Relaxed point defects in BiNbKRbO6 (Pc)

Each is one defect in a periodic cell, named by the atoms that it adds and removes. Nearby atoms may have rearranged, and its site needn't be the most stable one. Unless it was free, the lattice is the bulk crystal's, which may come from another functional.

Bi in place of one O atom (Bi9K8Nb8O47Rb8, charge +1), loosely relaxed in r2SCAN:
80
Lattice="-8.1661 -5.8633 5.8788 8.1661 -5.8633 -5.8788 8.1773 -5.8633 5.9085" pbc="T T T"
O 8.076 -5.884 -4.452
Bi 8.182 -7.358 -2.945
O 6.049 -7.281 -2.873
Nb 4.025 -7.32 -2.754
Rb 5.777 -4.388 -2.85
O 12.184 -8.886 -1.532
O 3.96 -8.754 -1.489
O 3.992 -5.884 -1.49
O 8.254 -8.519 -1.254
O 6.046 -10.265 -0.101
O 14.087 -10.305 -0.133
O 2.113 -4.32 -0.073
Bi 8.136 -10.187 0.024
O 10.213 -10.195 0.022
K 2.103 -7.279 0.002
Rb 6.019 -7.328 0.033
O 6.03 -4.456 -0.043
Nb 4.057 -10.27 0.197
Nb 12.148 -10.262 0.199
Nb 4.023 -4.417 0.182
O 2.05 -10.144 0.455
O 8.19 -11.887 1.229
O 8.244 -6.081 1.179
O 0.115 -5.883 1.226
O 4.154 -11.726 1.396
O 12.214 -8.83 1.429
O 3.954 -5.841 1.44
O 4.061 -2.983 1.449
O 12.191 -11.701 1.451
O 4.204 -8.86 1.457
O 0.065 -3.025 1.563
O 8.162 -9.031 1.709
Bi 0.582 -9.841 2.466
O 2.118 -7.824 2.799
O 10.225 -7.36 2.814
O 6.064 -13.263 2.889
O 10.3 -13.158 2.856
O 2.15 -13.116 2.895
Bi 8.184 -13.112 2.891
Bi 8.138 -7.35 2.863
O 6.036 -7.266 2.914
O -2.273 -7.221 2.925
Rb 6.047 -4.441 2.89
K 2.093 -4.328 2.942
Rb 6.124 -10.295 3.007
K 10.271 -10.223 3.001
Bi -0.118 -7.028 2.953
Rb -2.11 -4.311 2.996
Nb 4.122 -13.332 3.137
Nb 4.036 -7.367 3.128
K 3.005 -10.463 3.237
Nb -4.212 -7.266 3.159
O 0.261 -11.382 4.063
O 8.263 -11.521 4.224
O 3.861 -5.937 4.329
O 0.18 -5.57 4.284
O -0.06 -8.785 4.423
O -4.184 -8.705 4.392
O -4.305 -5.826 4.416
O 8.291 -14.393 4.492
O 4.225 -11.98 4.504
O 4.187 -8.717 4.469
O 8.207 -8.529 4.579
Bi 8.05 -16.152 5.572
O 2.168 -10.221 5.799
Bi 8.181 -10.187 5.817
K 2.178 -13.174 5.918
O 6.058 -10.251 5.907
Bi 0.018 -10.24 5.919
Rb -2.106 -7.363 5.893
K 2.081 -7.351 5.915
Rb 6.109 -13.204 5.961
K -6.097 -7.308 5.982
Rb 6.061 -7.302 5.964
Nb 4.111 -10.235 6.17
O 4.025 -11.643 7.404
O 4.086 -8.802 7.392
O 0.076 -8.913 7.485
K 2.116 -10.173 8.814
O 0.199 -11.575 9.956

Bi in place of one O atom (Bi9K8Nb8O47Rb8, charge +3), loosely relaxed in r2SCAN:
80
Lattice="-8.1661 -5.8633 5.8788 8.1661 -5.8633 -5.8788 8.1773 -5.8633 5.9085" pbc="T T T"
O 8.176 -5.944 -4.456
O 6.051 -7.351 -2.87
Bi 8.178 -7.345 -2.941
O 3.931 -8.693 -1.553
O 4.076 -3.042 -1.635
O 4.087 -5.871 -1.514
O 8.414 -8.781 -1.445
O 12.104 -8.909 -1.345
K 1.581 -1.722 -0.245
O 2.089 -4.445 -0.13
O 6.065 -4.42 -0.053
Bi 0.019 -10.293 0.009
Bi 8.208 -10.28 0.018
O 14.22 -10.232 0.032
Nb 4.063 -9.702 -0.042
K 1.98 -7.184 0.018
Rb 6.2 -7.242 0.017
Nb 4.058 -4.512 0.001
O 5.85 -10.369 0.07
O 2.364 -10.618 0.246
O 10.317 -10.334 0.164
Nb 12.251 -10.299 0.195
K 10.174 -7.353 0.238
Bi 3.964 -12.425 0.819
O 4.024 -8.584 1.417
O 4.048 -5.703 1.443
O 8.109 -11.728 1.503
O 12.32 -11.728 1.511
O 0.25 -8.83 1.452
O 8.102 -8.81 1.452
O 12.258 -8.808 1.452
O 0.048 -5.87 1.47
O 0.103 -2.99 1.518
O 2.413 -12.935 2.568
O 5.734 -13.104 2.782
O 10.324 -13.077 2.923
Nb 12.256 -13.033 2.943
O -2.105 -7.382 2.934
Bi 0.049 -7.342 2.916
Bi 8.12 -7.338 2.93
O 2.142 -7.227 2.944
O 6.005 -7.247 2.938
K 2.067 -4.422 2.919
Bi 8.225 -13.205 2.957
Rb -1.942 -10.271 2.954
K 10.136 -10.264 2.982
Rb 6.023 -10.226 3.016
Nb -4.11 -7.502 3.03
O 10.284 -7.427 2.956
Rb -2.029 -4.435 3.029
K 2.119 -10.167 3.06
Nb 4.062 -7.254 3.2
Nb 4.035 -13.216 3.589
O 0.298 -11.784 4.415
O 8.046 -11.79 4.443
O 8.064 -8.88 4.351
O 0.203 -8.833 4.378
O 4.05 -8.692 4.404
O 0.104 -5.849 4.407
O 8.344 -14.673 4.453
O 4.065 -5.818 4.478
O -4.132 -6.168 4.579
O 4.012 -11.745 4.681
Rb -1.637 -7.507 5.718
Bi 0.054 -10.294 5.88
Bi 8.13 -10.299 5.898
K 2.067 -7.339 5.932
Rb 6.129 -7.35 5.924
Rb 6.183 -13.222 6.034
O 6.009 -10.256 5.991
O 2.157 -10.204 5.992
Nb 4.067 -10.237 6.242
O -4.168 -8.644 6.937
O 0.091 -11.712 7.382
O 0.072 -8.828 7.395
O 4.081 -8.737 7.437
O 4.054 -11.637 7.503
Rb -2.066 -10.213 8.826
K 2.036 -10.324 8.891
O 0.075 -11.713 10.284

Bi in place of one O atom (Bi9K8Nb8O47Rb8, charge +5), loosely relaxed in r2SCAN:
80
Lattice="-8.1661 -5.8633 5.8788 8.1661 -5.8633 -5.8788 8.1773 -5.8633 5.9085" pbc="T T T"
O 5.998 -7.221 -2.986
Bi 8.145 -7.25 -2.943
Nb 4.072 -7.125 -2.57
O 7.91 -8.84 -1.55
O 4.098 -8.659 -1.459
O 4.023 -5.755 -1.353
K 10.196 -8.32 -0.986
O 10.284 -10.58 -0.189
Bi 8.157 -10.265 0.046
Bi 0.001 -10.189 0.034
O 2.131 -10.199 0.003
O 6.066 -4.393 0.001
O 6.073 -10.17 0.141
O 14.215 -10.209 0.104
K 2.046 -7.294 0.094
Rb 6.18 -7.268 0.091
Bi 0.02 -4.376 0.063
O 2.16 -4.312 0.107
Nb 4.07 -4.268 0.128
Nb 12.259 -10.373 0.231
Nb 4.075 -10.138 0.266
O 11.991 -8.797 1.259
O 0.046 -11.723 1.436
O 8.519 -8.535 1.359
O 0.061 -5.957 1.381
O 4.097 -11.582 1.477
O 4.042 -8.713 1.52
O 4.088 -5.763 1.544
O 12.235 -11.706 1.557
O 8.373 -11.552 1.643
O 0.152 -8.829 1.599
O 0.016 -3.017 1.616
O 2.165 -13.122 2.731
Nb 4.157 -13.249 2.879
O 10.374 -13.234 2.893
O 6.104 -13.005 2.917
K 2.059 -10.256 2.923
O -2.111 -7.365 2.935
O 6.044 -7.356 2.943
K 2.015 -4.485 2.858
Bi 8.229 -13.121 3.001
Rb -2.033 -10.193 2.986
Rb 6.204 -10.188 2.97
K 10.274 -10.126 3.035
Bi 0.031 -7.29 2.976
O 2.14 -7.219 3.02
Nb 4.057 -7.106 2.965
Rb -2.13 -4.344 2.956
Bi 8.107 -7.323 3.095
Nb -3.975 -7.199 3.285
O 4.231 -14.592 4.159
O 3.988 -11.728 4.426
O 8.38 -11.576 4.398
O 0.209 -8.856 4.352
O -4.101 -8.741 4.445
O -0.14 -5.862 4.435
O 4.139 -5.878 4.418
O 4.031 -8.803 4.499
O -4.017 -5.842 4.51
O 8.232 -14.5 4.553
O 8.297 -8.702 4.587
O 0.355 -11.842 4.685
Nb 4.144 -10.304 5.583
Rb 6.074 -13.2 5.946
Bi -0.008 -10.15 5.921
K 2.068 -7.335 5.928
K -6.123 -7.225 5.93
O 6.012 -10.209 5.98
Rb 6.119 -7.302 5.952
Rb -1.989 -7.248 5.961
O 2.234 -10.185 6.251
Bi 2.18 -12.397 6.862
O -4.005 -8.7 7.272
O 0.047 -8.635 7.313
O 4.065 -11.646 7.523
O 0.242 -11.552 7.56
O 2.131 -13.025 8.934
Rb -1.967 -10.197 8.888
K 2.098 -10.055 9.109
O 0.039 -11.632 10.324

Bi in place of one Rb atom (Bi9K8Nb8O48Rb7, charge +2), loosely relaxed in r2SCAN:
80
Lattice="-8.1661 -5.8633 5.8788 8.1661 -5.8633 -5.8788 8.1773 -5.8633 5.9085" pbc="T T T"
O 8.309 -5.999 -4.558
O 6.045 -7.259 -3.005
O 10.281 -7.398 -2.912
Bi 8.169 -7.316 -2.908
Rb 6.098 -4.381 -2.908
Nb 4.077 -7.328 -2.746
O 4.136 -8.741 -1.49
O 4.074 -2.93 -1.453
O 4.102 -5.931 -1.45
O 7.962 -8.503 -1.168
O 2.127 -10.179 -0.059
O 10.287 -10.145 -0.113
O 6.064 -10.293 0.032
O 14.219 -10.278 0.041
Bi 0.003 -10.248 0.011
Bi 8.183 -10.229 0.022
K 2.059 -7.318 0.039
O 6.064 -4.668 -0.018
Bi -0.025 -4.39 0.024
O 2.108 -4.419 0.01
Nb 3.999 -4.229 0.053
Nb 4.079 -10.255 0.178
Nb 12.23 -10.22 0.238
Bi 5.791 -7.014 0.414
O 7.988 -6.138 1.215
O 4.162 -8.714 1.349
O 0.058 -5.999 1.334
O 8.338 -11.843 1.353
O 4.171 -5.917 1.356
O 4.089 -2.964 1.413
O 12.174 -11.654 1.468
O 4.019 -11.628 1.465
O 12.223 -8.802 1.485
O 8.274 -8.978 1.704
O 0.071 -8.931 1.652
O 0.093 -3.097 1.676
O 6.058 -7.326 2.679
O 6.051 -13.131 2.911
O 2.111 -7.336 2.876
Bi 8.179 -13.179 2.968
O 10.296 -13.238 2.978
Rb 6.097 -10.257 3.013
K 10.274 -10.265 3.02
K 2.111 -10.235 2.987
O -2.135 -7.323 2.959
Bi -0.009 -7.311 2.961
Bi 8.205 -7.341 2.979
Rb -2.056 -4.364 3.01
K 2.156 -4.396 2.965
Rb 6.059 -4.361 3.017
Nb -4.099 -7.236 3.068
Nb 4.063 -13.16 3.185
Nb 3.992 -7.326 3.168
O 0.134 -11.529 4.23
O 8.273 -11.571 4.307
O 0.126 -5.688 4.263
O 4.098 -14.597 4.403
O 4.044 -11.746 4.427
O 4.071 -8.759 4.398
O -4.111 -5.895 4.394
O 4.074 -5.913 4.381
O 8.184 -14.5 4.596
O 0.07 -8.608 4.609
O 8.238 -8.607 4.647
K 2.075 -13.19 5.944
Bi 0.029 -10.257 5.885
O 2.119 -10.301 5.937
O 6.036 -10.263 5.896
K -6.068 -7.287 5.944
Rb -2.051 -7.299 5.947
Rb 6.103 -13.187 5.955
K 2.11 -7.325 5.977
Rb 6.092 -7.303 5.952
Nb 4.07 -10.253 6.113
O 4.066 -8.829 7.344
O 4.076 -11.702 7.407
O 0.033 -8.981 7.539
O 2.134 -13.164 8.804
K 2.108 -10.202 8.931
O 0.054 -11.565 10.125

Bi in place of one K atom (Bi9K7Nb8O48Rb8, charge +2), loosely relaxed in r2SCAN:
80
Lattice="-8.1661 -5.8633 5.8788 8.1661 -5.8633 -5.8788 8.1773 -5.8633 5.9085" pbc="T T T"
O 8.154 -5.992 -4.551
O 6.039 -7.356 -2.926
Bi 8.168 -7.312 -2.924
Rb 6.082 -4.402 -2.904
Nb 4.035 -7.336 -2.754
O 3.99 -8.756 -1.504
O 3.999 -5.933 -1.465
O 4.003 -2.934 -1.453
O 8.325 -8.648 -1.313
O 2.096 -10.332 -0.018
O 10.276 -10.28 0.022
O 6.038 -10.199 -0.025
Bi 8.168 -10.245 0.029
O 14.21 -10.195 -0.04
Rb 6.109 -7.314 0.036
O 2.087 -4.666 -0.01
O 6.041 -4.383 0.003
Nb 4.112 -4.227 0.065
Nb 4.035 -10.253 0.182
Nb 12.221 -10.228 0.242
Bi 2.299 -6.985 0.402
O 0.193 -6.088 1.245
O 8.183 -11.861 1.339
O 8.237 -6.006 1.34
O 3.96 -5.899 1.348
O 3.956 -8.735 1.363
O 4.008 -2.957 1.413
O 12.253 -11.664 1.47
O 4.078 -11.633 1.465
O 12.219 -8.805 1.484
O 0.137 -3.096 1.636
O 0.101 -8.947 1.658
O 8.259 -8.931 1.673
O 2.103 -7.284 2.67
O 2.111 -13.115 2.88
O 10.279 -13.139 2.867
O -2.132 -7.343 2.941
O 6.041 -7.341 2.925
O 6.043 -13.221 2.964
Bi 8.17 -13.181 2.977
K 2.096 -10.255 3.015
K 10.254 -10.253 3.007
Rb 6.082 -10.25 2.989
Bi -0.024 -7.341 2.983
Bi 8.181 -7.31 2.975
Rb -2.064 -4.373 2.998
Rb 6.03 -4.397 2.974
K 2.125 -4.342 3.035
Nb -4.129 -7.254 3.079
Nb 4.052 -13.153 3.185
Nb 4.115 -7.323 3.173
O 0.051 -11.559 4.284
O 8.221 -11.559 4.282
O 0.107 -5.712 4.252
O 4.02 -14.592 4.402
O 4.062 -11.742 4.432
O 4.006 -8.748 4.391
O -4.108 -5.904 4.387
O 4.019 -5.908 4.384
O 0.143 -8.609 4.633
O 8.307 -8.605 4.619
O 8.428 -14.421 4.676
Bi 8.166 -16.104 5.914
Rb 6.104 -13.188 5.947
Bi 0.028 -10.253 5.917
O 2.129 -10.286 5.89
O 6.047 -10.258 5.907
Bi 8.148 -10.232 5.901
Rb -2.073 -7.287 5.939
K 2.093 -13.192 5.967
K -6.09 -7.269 5.961
K 2.11 -7.294 5.99
Rb 6.083 -7.315 5.96
Nb 4.05 -10.263 6.118
O 4.057 -8.833 7.344
O 4.071 -11.705 7.401
O 0.057 -8.973 7.575
O 2.128 -13.171 8.835
K 2.082 -10.227 8.927
O 0.018 -11.546 10.143
